Relaxed structures: Sc3Rh

Films of Sc3Rh were cut with (001), (010), (100) or (110) faces. Each has the bulk's composition, and bare surfaces. The in-plane lattice was held at the bulk's, and all atoms relaxed.

Sc3Rh (Pnma), relaxed in PBEsol:
{"group": "Pnma", "cell": {"a": 6.563, "b": 8.401, "c": 5.986}, "sites": [["Rh", "4c", 0.0983, 0.75, 0.4705], ["Sc", "4c", 0.0299, 0.25, 0.1043], ["Sc", "8d", 0.1836, 0.0554, 0.6811]]}

Sc3Rh (Pnma), relaxed in r2SCAN+D3(BJ):
{"group": "Pnma", "cell": {"a": 6.583, "b": 8.383, "c": 6.053}, "sites": [["Rh", "4c", 0.0936, 0.75, 0.4761], ["Sc", "4c", 0.032, 0.25, 0.1004], ["Sc", "8d", 0.1825, 0.0547, 0.6828]]}

The (001) surface of Sc3Rh (Pnma), 9.0 Å film, relaxed in r2SCAN:
24
Lattice="6.6393 0 0 0 8.4659 0 0 0 21.1544" pbc="T T F"
Sc 0.754 0.176 6.462
Sc 0.754 4.057 6.462
Sc 3.194 6.349 7.021
Rh 6.265 2.116 7.684
Rh 0.574 6.349 7.669
Sc 3.419 2.116 7.827
Sc 5.301 4.586 8.715
Sc 5.301 8.113 8.715
Sc 2.072 4.675 9.406
Sc 2.072 8.023 9.406
Sc 0.291 2.116 10.109
Rh 2.875 2.116 10.523
Rh 3.764 6.349 10.632
Sc 6.348 6.349 11.045
Sc 4.567 0.443 11.749
Sc 4.567 3.79 11.749
Sc 1.338 0.353 12.44
Sc 1.338 3.88 12.44
Sc 3.22 6.349 13.327
Rh 6.065 2.116 13.485
Rh 0.375 6.349 13.47
Sc 3.445 2.116 14.134
Sc 5.886 4.408 14.692
Sc 5.886 8.29 14.692

The (001) surface of Sc3Rh (Pnma), 9.0 Å film, relaxed in PBEsol:
24
Lattice="6.5627 0 0 0 8.401 0 0 0 21.1544" pbc="T T F"
Sc 0.731 0.176 6.505
Sc 0.731 4.025 6.505
Sc 3.13 6.301 7.069
Rh 6.16 2.1 7.714
Rh 0.547 6.301 7.727
Sc 3.328 2.1 7.859
Sc 5.21 4.541 8.733
Sc 5.21 8.061 8.733
Sc 2.027 4.631 9.422
Sc 2.027 7.971 9.422
Sc 0.271 2.1 10.131
Rh 2.844 2.1 10.519
Rh 3.719 6.301 10.636
Sc 6.292 6.301 11.023
Sc 4.536 0.43 11.732
Sc 4.536 3.77 11.732
Sc 1.352 0.34 12.421
Sc 1.352 3.86 12.421
Sc 3.234 6.301 13.296
Rh 6.016 2.1 13.427
Rh 0.403 6.301 13.441
Sc 3.433 2.1 14.086
Sc 5.832 4.376 14.649
Sc 5.832 8.225 14.649

The (010) surface of Sc3Rh (Pnma), 12.6 Å film, relaxed in r2SCAN:
24
Lattice="6.0701 0 0 0 6.6393 0 0 0 24.671" pbc="T T F"
Sc 4.102 1.168 6.592
Sc 5.003 4.488 6.592
Sc 0.81 0.239 8.001
Sc 2.225 3.558 8.001
Rh 5.74 2.599 8.112
Rh 3.365 5.918 8.112
Sc 4.101 1.229 9.743
Sc 5.004 4.549 9.743
Sc 1.081 2.139 10.672
Sc 1.954 5.458 10.672
Rh 2.843 0.705 12.335
Sc 3.676 3.132 12.335
Rh 0.193 4.024 12.335
Sc 5.43 6.451 12.335
Sc 1.081 2.139 13.999
Sc 1.954 5.458 13.999
Sc 4.101 1.229 14.928
Sc 5.004 4.549 14.928
Rh 5.74 2.599 16.559
Rh 3.365 5.918 16.559
Sc 0.81 0.239 16.67
Sc 2.225 3.558 16.67
Sc 4.102 1.168 18.079
Sc 5.003 4.488 18.079

The (010) surface of Sc3Rh (Pnma), 12.6 Å film, relaxed in PBEsol:
24
Lattice="5.986 0 0 0 6.5627 0 0 0 24.671" pbc="T T F"
Sc 4.032 1.172 6.632
Sc 4.947 4.453 6.632
Sc 0.787 0.216 8.048
Sc 2.206 3.497 8.048
Rh 5.649 2.569 8.148
Rh 3.33 5.85 8.148
Sc 4.033 1.226 9.774
Sc 4.946 4.507 9.774
Sc 1.057 2.096 10.679
Sc 1.936 5.378 10.679
Rh 2.783 0.698 12.335
Sc 3.625 3.111 12.335
Rh 0.21 3.98 12.335
Sc 5.354 6.393 12.335
Sc 1.057 2.096 13.992
Sc 1.936 5.378 13.992
Sc 4.033 1.226 14.897
Sc 4.946 4.507 14.897
Rh 5.649 2.569 16.523
Rh 3.33 5.85 16.523
Sc 0.787 0.216 16.623
Sc 2.206 3.497 16.623
Sc 4.032 1.172 18.039
Sc 4.947 4.453 18.039

The (100) surface of Sc3Rh (Pnma), 9.8 Å film, relaxed in r2SCAN:
24
Lattice="8.4659 0 0 0 6.0701 0 0 0 22.4511" pbc="T T F"
Sc 6.349 4.231 6.66
Rh 2.116 5.746 7.121
Sc 4.642 0.962 7.475
Sc 8.057 0.962 7.475
Sc 0.555 4.138 8.44
Sc 3.678 4.138 8.44
Rh 6.349 2.707 8.612
Sc 2.116 0.672 9.391
Sc 6.349 5.319 9.649
Rh 2.116 3.247 10.353
Sc 4.733 1.958 10.681
Sc 7.966 1.958 10.681
Sc 0.5 4.993 11.77
Sc 3.733 4.993 11.77
Rh 6.349 0.212 12.098
Sc 2.116 2.284 12.802
Sc 6.349 3.707 13.06
Rh 2.116 5.742 13.84
Sc 4.788 1.103 14.011
Sc 7.911 1.103 14.011
Sc 0.409 3.997 14.976
Sc 3.824 3.997 14.976
Rh 6.349 2.711 15.33
Sc 2.116 1.196 15.791

The (100) surface of Sc3Rh (Pnma), 9.8 Å film, relaxed in PBEsol:
24
Lattice="8.401 0 0 0 5.986 0 0 0 22.4511" pbc="T T F"
Sc 6.301 4.172 6.705
Rh 2.1 5.671 7.169
Sc 4.596 0.951 7.52
Sc 8.005 0.951 7.52
Sc 0.542 4.066 8.456
Sc 3.659 4.066 8.456
Rh 6.301 2.657 8.655
Sc 2.1 0.659 9.433
Sc 6.301 5.256 9.657
Rh 2.1 3.213 10.363
Sc 4.687 1.939 10.703
Sc 7.914 1.939 10.703
Sc 0.487 4.932 11.748
Sc 3.714 4.932 11.748
Rh 6.301 0.22 12.088
Sc 2.1 2.263 12.795
Sc 6.301 3.652 13.018
Rh 2.1 5.65 13.796
Sc 4.742 1.073 13.995
Sc 7.859 1.073 13.995
Sc 0.396 3.944 14.931
Sc 3.805 3.944 14.931
Rh 6.301 2.678 15.282
Sc 2.1 1.179 15.746

The (110) surface of Sc3Rh (Pnma), 7.8 Å film, relaxed in r2SCAN:
24
Lattice="6.0701 0 0 0 10.7588 0 0 0 19.4318" pbc="T T F"
Sc 2.249 2.097 6.501
Rh 0.286 0.455 6.718
Sc 0.716 5.097 7.044
Sc 0.841 8.501 7.048
Sc 3.813 6.771 7.079
Sc 3.966 10.18 7.356
Rh 3.213 4.387 7.528
Sc 5.161 2.434 7.965
Rh 2.766 8.475 8.84
Sc 1.158 0.109 9.003
Sc 2.228 3.097 9.574
Sc 4.767 5.101 9.695
Sc 1.732 6.223 9.736
Sc 5.263 8.227 9.858
Sc 4.193 0.457 10.428
Rh 5.801 2.85 10.591
Sc 2.126 8.89 11.467
Rh 0.178 6.938 11.904
Sc 0.931 1.144 12.076
Sc 3.876 2.824 12.384
Sc 0.778 4.553 12.353
Sc 3.751 6.227 12.388
Rh 3.321 0.111 12.713
Sc 5.284 9.228 12.93

The (110) surface of Sc3Rh (Pnma), 7.8 Å film, relaxed in PBEsol:
24
Lattice="5.986 0 0 0 10.6605 0 0 0 19.4318" pbc="T T F"
Sc 2.223 2.081 6.544
Rh 0.286 0.437 6.718
Sc 0.683 5.025 7.092
Sc 3.758 6.76 7.129
Sc 0.833 8.429 7.069
Sc 3.901 10.097 7.375
Rh 3.185 4.381 7.572
Sc 5.091 2.399 7.972
Rh 2.713 8.43 8.882
Sc 1.116 0.119 9.016
Sc 2.218 3.047 9.576
Sc 4.723 5.07 9.707
Sc 1.73 6.151 9.725
Sc 5.211 8.174 9.856
Sc 4.109 0.442 10.416
Rh 5.706 2.791 10.549
Sc 2.098 8.822 11.46
Rh 0.192 6.84 11.859
Sc 0.908 1.124 12.057
Sc 0.765 4.461 12.303
Sc 3.676 6.196 12.34
Sc 3.826 2.792 12.363
Rh 3.279 0.124 12.713
Sc 5.216 9.14 12.888

The (110) surface of Sc3Rh (Pnma), 7.8 Å film, relaxed in r2SCAN+D3(BJ):
24
Lattice="6.0532 0 0 0 10.6578 0 0 0 19.4318" pbc="T T F"
Sc 2.254 2.081 6.497
Rh 0.282 0.456 6.715
Sc 0.703 5.059 7.044
Sc 0.835 8.419 7.045
Sc 3.804 6.716 7.063
Sc 3.948 10.089 7.366
Rh 3.207 4.349 7.53
Sc 5.149 2.418 7.971
Rh 2.758 8.388 8.849
Sc 1.152 0.111 9.005
Sc 2.235 3.058 9.58
Sc 4.749 5.071 9.694
Sc 1.722 6.147 9.737
Sc 5.261 8.16 9.852
Sc 4.178 0.45 10.427
Rh 5.785 2.83 10.583
Sc 2.122 8.8 11.461
Rh 0.18 6.869 11.902
Sc 0.922 1.13 12.066
Sc 3.862 2.799 12.387
Sc 0.778 4.502 12.368
Sc 3.73 6.16 12.388
Rh 3.308 0.105 12.716
Sc 5.28 9.137 12.935
